Relaxed structures from a DFT study of CH2C(CH2)NCCHN adsorbed on Ni-terminated δ-Ni2Si(100) (axes b < a < c)

They can include metastable forms and reference structures, such as a clean host or a free molecule. Learned potentials proposed many of the starting structures, and made any amorphous part.

A slab (C5H5N2Ni48Si24), relaxed in rev-vdW-DF2 with the first 32 atoms held:
84
Lattice="10.2355 0 0 -0.551 10.2207 0 0 0 22.5" pbc="T T F"
Ni 0.311 1.679 6
Ni 7.85 4.234 6
Ni 5.154 6.789 6
Ni 2.457 9.344 6
Ni 4.737 0.949 6.646
Ni 2.041 3.504 6.646
Ni 9.58 6.059 6.646
Ni 6.883 8.614 6.646
Si 9.008 0.055 6.872
Si 6.311 2.61 6.872
Si 3.615 5.165 6.872
Si 0.918 7.72 6.872
Si 2.542 1.332 7.232
Si -0.155 3.887 7.232
Si 7.384 6.443 7.232
Si 4.687 8.998 7.232
Ni 8.507 2.226 7.459
Ni 5.81 4.782 7.459
Ni 3.114 7.337 7.459
Ni 0.417 9.892 7.459
Ni 6.777 0.401 8.104
Ni 4.081 2.956 8.104
Ni 1.384 5.511 8.104
Ni 8.923 8.067 8.104
Ni 0.762 2.154 8.508
Ni 8.3 4.709 8.508
Ni 5.604 7.264 8.508
Ni 2.907 9.819 8.508
Ni 9.268 0.329 9.154
Ni 6.571 2.884 9.154
Ni 3.874 5.439 9.154
Ni 1.178 7.994 9.154
Si 4.999 1.22 9.336
Si 2.291 3.768 9.269
Si 9.835 6.335 9.341
Si 7.142 8.89 9.32
Si 8.727 2.47 9.8
Si 6.047 5.03 9.752
Si 3.337 7.585 9.78
Si 0.641 10.129 9.794
Ni 2.785 1.582 9.912
Ni 0.067 4.126 9.905
Ni 7.631 6.702 9.913
Ni 4.919 9.249 9.913
Ni 7.196 0.833 10.531
Ni 1.749 5.965 10.54
Ni 4.573 3.395 10.592
Ni 9.346 8.5 10.592
Ni 5.209 6.821 11.025
Ni 2.497 9.396 11.042
Ni 0.327 1.688 11.077
Ni 7.824 4.292 11.07
Ni 1.996 3.464 11.468
Ni 6.891 8.605 11.538
Ni 4.707 0.948 11.569
Ni 9.591 6.03 11.584
Si 3.549 5.104 11.906
Si 8.955 0.012 12.236
Si 2.503 1.303 12.24
Ni 8.453 2.226 12.223
Si -0.153 3.88 12.244
Si 7.33 6.346 12.165
Ni 3.103 7.327 12.191
Si 4.691 8.994 12.239
Si 6.198 2.566 12.305
Si 0.857 7.614 12.29
Ni 0.392 9.824 12.252
Ni 5.699 4.783 12.461
Ni 6.749 0.382 12.877
Ni 3.94 2.935 12.976
Ni 1.515 5.45 12.987
Ni 8.875 8.045 13.041
N 7.596 6.879 13.867
C 5.622 5.536 14.26
C 6.726 6.434 14.712
C 3.612 3.228 14.941
C 3.488 4.662 14.935
C 2.212 5.349 14.894
N 4.618 5.415 15.057
H 2.71 2.69 15.25
H 1.378 4.767 15.312
H 2.259 6.376 15.268
H 4.533 2.84 15.39
H 6.729 6.756 15.764

A slab (C5H5N2Ni48Si24), relaxed in rev-vdW-DF2 with the first 32 atoms held:
84
Lattice="10.2355 0 0 -0.551 10.2207 0 0 0 22.5" pbc="T T F"
Ni 0.311 1.679 6
Ni 7.85 4.234 6
Ni 5.154 6.789 6
Ni 2.457 9.344 6
Ni 4.737 0.949 6.646
Ni 2.041 3.504 6.646
Ni 9.58 6.059 6.646
Ni 6.883 8.614 6.646
Si 9.008 0.055 6.872
Si 6.311 2.61 6.872
Si 3.615 5.165 6.872
Si 0.918 7.72 6.872
Si 2.542 1.332 7.232
Si -0.155 3.887 7.232
Si 7.384 6.443 7.232
Si 4.687 8.998 7.232
Ni 8.507 2.226 7.459
Ni 5.81 4.782 7.459
Ni 3.114 7.337 7.459
Ni 0.417 9.892 7.459
Ni 6.777 0.401 8.104
Ni 4.081 2.956 8.104
Ni 1.384 5.511 8.104
Ni 8.923 8.067 8.104
Ni 0.762 2.154 8.508
Ni 8.3 4.709 8.508
Ni 5.604 7.264 8.508
Ni 2.907 9.819 8.508
Ni 9.268 0.329 9.154
Ni 6.571 2.884 9.154
Ni 3.874 5.439 9.154
Ni 1.178 7.994 9.154
Si 2.296 3.758 9.313
Si 9.819 6.318 9.25
Si 5.002 1.217 9.37
Si 7.134 8.895 9.356
Si 6.073 5.042 9.741
Si 0.673 10.172 9.718
Si 8.753 2.457 9.812
Si 3.368 7.599 9.764
Ni 0.076 4.117 9.908
Ni 7.625 6.712 9.93
Ni 2.799 1.603 9.95
Ni 4.931 9.249 9.963
Ni 7.2 0.844 10.534
Ni 1.81 5.929 10.518
Ni 4.57 3.446 10.591
Ni 9.316 8.655 10.602
Ni 2.473 9.404 10.996
Ni 0.397 1.585 11.128
Ni 7.794 4.238 11.095
Ni 5.171 6.758 11.058
Ni 9.52 6.008 11.452
Ni 4.713 0.922 11.618
Ni 2.026 3.513 11.569
Ni 6.884 8.558 11.6
Si 0.852 7.711 11.714
Si 3.597 5.177 11.893
Ni 8.518 2.164 12.235
Si 6.287 2.505 12.205
Si -0.185 3.862 12.234
Si 2.547 1.337 12.288
Si 7.38 6.403 12.28
Ni 3.013 7.372 12.339
Si 4.683 8.95 12.306
Si 8.454 10.168 12.279
Ni 5.865 4.733 12.557
Ni 0.514 9.777 12.621
Ni 6.781 0.335 12.884
Ni 1.199 5.616 12.911
Ni 4.095 2.929 13.002
Ni 8.98 7.915 12.957
N 4.184 4.808 13.589
C 2.566 6.517 14.054
C 3.505 5.519 14.505
C 1.029 9.127 14.501
H 2.115 9.239 14.594
N 1.352 6.66 14.666
C 0.533 7.768 14.681
C 9.365 7.535 14.889
H 0.462 9.878 15.07
H 9.092 6.527 15.21
H 8.802 8.344 15.369
H 3.638 5.313 15.575

A slab (C5H5N2Ni48Si24), relaxed in rev-vdW-DF2 with the first 32 atoms held:
84
Lattice="10.2355 0 0 -0.551 10.2207 0 0 0 22.5" pbc="T T F"
Ni 0.311 1.679 6
Ni 7.85 4.234 6
Ni 5.154 6.789 6
Ni 2.457 9.344 6
Ni 4.737 0.949 6.646
Ni 2.041 3.504 6.646
Ni 9.58 6.059 6.646
Ni 6.883 8.614 6.646
Si 9.008 0.055 6.872
Si 6.311 2.61 6.872
Si 3.615 5.165 6.872
Si 0.918 7.72 6.872
Si 2.542 1.332 7.232
Si -0.155 3.887 7.232
Si 7.384 6.443 7.232
Si 4.687 8.998 7.232
Ni 8.507 2.226 7.459
Ni 5.81 4.782 7.459
Ni 3.114 7.337 7.459
Ni 0.417 9.892 7.459
Ni 6.777 0.401 8.104
Ni 4.081 2.956 8.104
Ni 1.384 5.511 8.104
Ni 8.923 8.067 8.104
Ni 0.762 2.154 8.508
Ni 8.3 4.709 8.508
Ni 5.604 7.264 8.508
Ni 2.907 9.819 8.508
Ni 9.268 0.329 9.154
Ni 6.571 2.884 9.154
Ni 3.874 5.439 9.154
Ni 1.178 7.994 9.154
Si 2.296 3.758 9.223
Si 9.812 6.33 9.259
Si 4.988 1.222 9.423
Si 7.146 8.872 9.457
Si 8.721 2.455 9.774
Si 6.062 5.022 9.768
Si 3.36 7.607 9.763
Si 0.642 10.151 9.767
Ni 0.1 4.151 9.88
Ni 4.925 9.247 9.94
Ni 2.764 1.597 9.976
Ni 7.621 6.672 10.005
Ni 7.152 0.795 10.535
Ni 1.83 6.001 10.547
Ni 9.32 8.514 10.547
Ni 4.528 3.367 10.558
Ni 0.37 1.801 11.018
Ni 7.972 4.296 11.035
Ni 5.202 6.858 11.017
Ni 2.507 9.42 11.035
Ni 2.077 3.641 11.422
Ni 9.693 6.044 11.476
Ni 4.586 0.987 11.702
Ni 6.929 8.426 11.75
Si 3.676 5.24 11.976
Si 0.951 7.747 12.034
Ni 8.432 2.134 12.15
Ni 5.859 4.757 12.134
Si 10.019 3.787 12.2
Ni 3.152 7.402 12.249
Ni 0.383 9.943 12.152
Si 6.206 2.53 12.292
Si 4.728 9.027 12.264
Si 8.367 10.152 12.301
Si 2.34 1.469 12.372
Si 7.615 6.218 12.541
Ni 6.74 0.373 12.901
Ni 4.011 3.159 12.98
Ni 1.539 5.612 12.956
Ni 9.125 8.041 12.953
N 2.411 2.441 13.849
C 0.552 4.172 13.907
C 1.723 3.445 14.405
H 8.021 4.49 14.412
C 8.067 5.587 14.387
N 0.344 5.394 14.543
C 9.445 6.14 14.615
C 9.556 7.541 14.868
H 7.345 6.016 15.098
H 0.303 7.901 15.186
H 2.079 3.806 15.383
H 8.705 8.007 15.378

A slab (C5H5N2Ni48Si24), relaxed in rev-vdW-DF2 with the first 32 atoms held:
84
Lattice="10.2355 0 0 -0.551 10.2207 0 0 0 22.5" pbc="T T F"
Ni 0.311 1.679 6
Ni 7.85 4.234 6
Ni 5.154 6.789 6
Ni 2.457 9.344 6
Ni 4.737 0.949 6.646
Ni 2.041 3.504 6.646
Ni 9.58 6.059 6.646
Ni 6.883 8.614 6.646
Si 9.008 0.055 6.872
Si 6.311 2.61 6.872
Si 3.615 5.165 6.872
Si 0.918 7.72 6.872
Si 2.542 1.332 7.232
Si -0.155 3.887 7.232
Si 7.384 6.443 7.232
Si 4.687 8.998 7.232
Ni 8.507 2.226 7.459
Ni 5.81 4.782 7.459
Ni 3.114 7.337 7.459
Ni 0.417 9.892 7.459
Ni 6.777 0.401 8.104
Ni 4.081 2.956 8.104
Ni 1.384 5.511 8.104
Ni 8.923 8.067 8.104
Ni 0.762 2.154 8.508
Ni 8.3 4.709 8.508
Ni 5.604 7.264 8.508
Ni 2.907 9.819 8.508
Ni 9.268 0.329 9.154
Ni 6.571 2.884 9.154
Ni 3.874 5.439 9.154
Ni 1.178 7.994 9.154
Si 4.998 1.214 9.341
Si 2.287 3.76 9.261
Si 7.142 8.895 9.311
Si 9.836 6.342 9.351
Si 6.045 5.042 9.746
Si 3.364 7.606 9.687
Si 8.736 2.483 9.792
Si 0.67 10.104 9.829
Ni 2.777 1.566 9.918
Ni 0.08 4.151 9.915
Ni 7.624 6.706 9.916
Ni 4.919 9.254 9.94
Ni 7.195 0.846 10.524
Ni 4.584 3.363 10.554
Ni 1.777 6.096 10.613
Ni 9.332 8.507 10.587
Ni 5.124 6.839 11.011
Ni 0.306 1.661 11.075
Ni 7.796 4.288 11.09
Ni 2.522 9.117 11.205
Ni 1.965 3.432 11.455
Ni 6.884 8.606 11.518
Ni 4.654 0.931 11.574
Ni 9.59 6.072 11.595
Si 3.509 5.088 11.723
Si 8.95 0.025 12.212
Ni 8.432 2.229 12.234
Si -0.195 3.878 12.243
Si 7.347 6.312 12.16
Si 2.481 1.278 12.252
Si 6.169 2.572 12.264
Si 0.952 7.604 12.347
Si 4.676 8.992 12.256
Ni 0.387 9.798 12.258
Ni 5.627 4.828 12.441
Ni 3.302 7.165 12.829
Ni 6.731 0.392 12.853
Ni 3.923 2.998 12.94
Ni 1.42 5.374 12.961
Ni 8.822 8.081 13.044
N 7.356 7.068 13.771
C 5.184 6.018 13.921
N 3.925 6.121 14.444
C 6.207 6.921 14.409
C 3.12 5.032 14.706
C 3.687 3.693 14.805
C 1.723 5.279 14.934
H 4.708 3.678 15.205
H 3.025 2.987 15.321
H 1.468 6.281 15.291
H 6.005 7.496 15.324
H 1.162 4.469 15.406
